Relaxed surfaces of Pd2GaSn3 (R3m)

Miller indices refer to the conventional cell with roughly a = 4.5 Å, c = 21.9 Å. A slab's termination, or an adsorbate's site, needn't be the most stable one. Unless it was free, the lattice is the bulk crystal's, which may come from another functional.

A (0001) slab (2 Ga, 4 Pd and 6 Sn atoms), relaxed in r2SCAN with the first 6 atoms held:
12
Lattice="4.4773 0 0 -2.2386 3.8774 0 0 0 27.0716" pbc="T T F"
Sn 2.239 1.292 10.645
Pd 0 2.585 11.609
Sn 0 0 12.578
Sn 0 2.585 14.493
Pd 0 0 15.344
Ga 2.239 1.292 16.255
Sn 0 0 7.205
Pd 2.239 1.292 8.035
Ga 0 2.585 8.812
Sn 0 0 18.038
Pd 2.239 1.292 18.85
Sn 0 2.585 19.868

A (01-12) slab (4 Ga, 8 Pd and 12 Sn atoms), relaxed in r2SCAN with the first 12 atoms held:
24
Lattice="4.4773 0 0 0 7.7942 0 0 0 27.1082" pbc="T T F"
Sn 0 2.58 10.798
Ga 2.239 6.477 10.798
Pd 2.239 1.236 11.696
Pd 0 5.189 11.715
Sn 0 7.692 12.595
Sn 2.239 3.958 12.652
Sn 2.239 1.294 14.456
Ga 0 5.192 14.456
Pd 2.239 3.903 15.373
Pd 0 7.745 15.354
Sn 0 2.672 16.31
Sn 2.239 6.407 16.253
Sn 2.239 3.934 7.064
Ga 0 0.012 7.472
Pd 0 2.617 8.082
Pd 2.239 6.525 8.188
Sn 2.239 1.309 8.893
Sn 0 5.225 8.948
Ga 2.239 3.884 18.215
Sn 0 7.78 18.155
Pd 0 2.619 18.95
Pd 2.239 6.423 18.956
Sn 2.239 1.327 19.902
Sn 0 5.138 19.872

A (01-15) slab (5 Ga, 10 Pd and 15 Sn atoms), relaxed in r2SCAN with the first 12 atoms held:
30
Lattice="4.4773 0 0 2.2386 9.7893 0 0 0 28.0509" pbc="T T F"
Sn 4.477 7.236 11.508
Pd 2.239 5.654 11.839
Sn 4.477 4.077 12.173
Ga 4.477 1.062 12.965
Pd 4.477 9.313 13.334
Sn 2.239 7.821 13.743
Sn 2.239 4.676 14.421
Pd 4.477 3.095 14.752
Sn 2.239 1.517 15.086
Ga 4.477 8.292 15.877
Pd 2.239 6.754 16.247
Sn 4.477 5.261 16.656
Ga 4.477 5.944 7.52
Pd 2.236 4.502 7.805
Sn 4.472 2.961 7.895
Sn 4.479 0.039 8.401
Pd 4.479 8.265 8.946
Sn 2.24 6.707 9.269
Ga 2.239 3.514 10.115
Pd 4.476 2.019 10.522
Sn 2.237 0.549 10.751
Sn 4.477 2.115 17.37
Pd 2.238 0.525 17.588
Sn 2.238 8.784 17.988
Ga 2.238 5.68 18.816
Pd 4.474 4.173 19.126
Sn 2.236 2.599 19.661
Sn 4.481 9.377 20.284
Pd 2.241 7.715 20.387
Sn 4.481 6.219 20.86

A (01-18) slab (5 Ga, 10 Pd and 15 Sn atoms), relaxed in r2SCAN with the first 12 atoms held:
30
Lattice="4.4773 0 0 0 12.6878 0 0 0 25.5153" pbc="T T F"
Sn 0 1.566 11.556
Pd 2.239 3.178 11.593
Sn 0 4.793 11.634
Pd 2.239 9.556 11.641
Ga 0 11.137 11.634
Sn 0 8.009 11.696
Pd 0 0.018 13.84
Sn 2.239 11.094 13.803
Sn 2.239 1.633 13.881
Sn 2.239 4.849 13.943
Pd 0 6.396 13.888
Ga 2.239 7.977 13.881
Sn 0 1.523 7.301
Pd 2.239 3.066 7.509
Ga 0 4.448 7.599
Sn 2.239 8.101 9.204
Sn 2.239 4.91 9.391
Pd 0 6.48 9.399
Sn 2.239 11.091 9.377
Ga 2.239 1.475 9.451
Pd 0 12.601 9.476
Sn 0 7.997 16.04
Pd 2.239 9.57 16.018
Pd 2.239 3.202 16.087
Ga 0 4.722 16.086
Sn 0 1.594 16.246
Sn 0 11.22 16.215
Pd 0 6.301 18.061
Sn 2.239 4.817 18.212
Sn 2.239 7.943 18.292
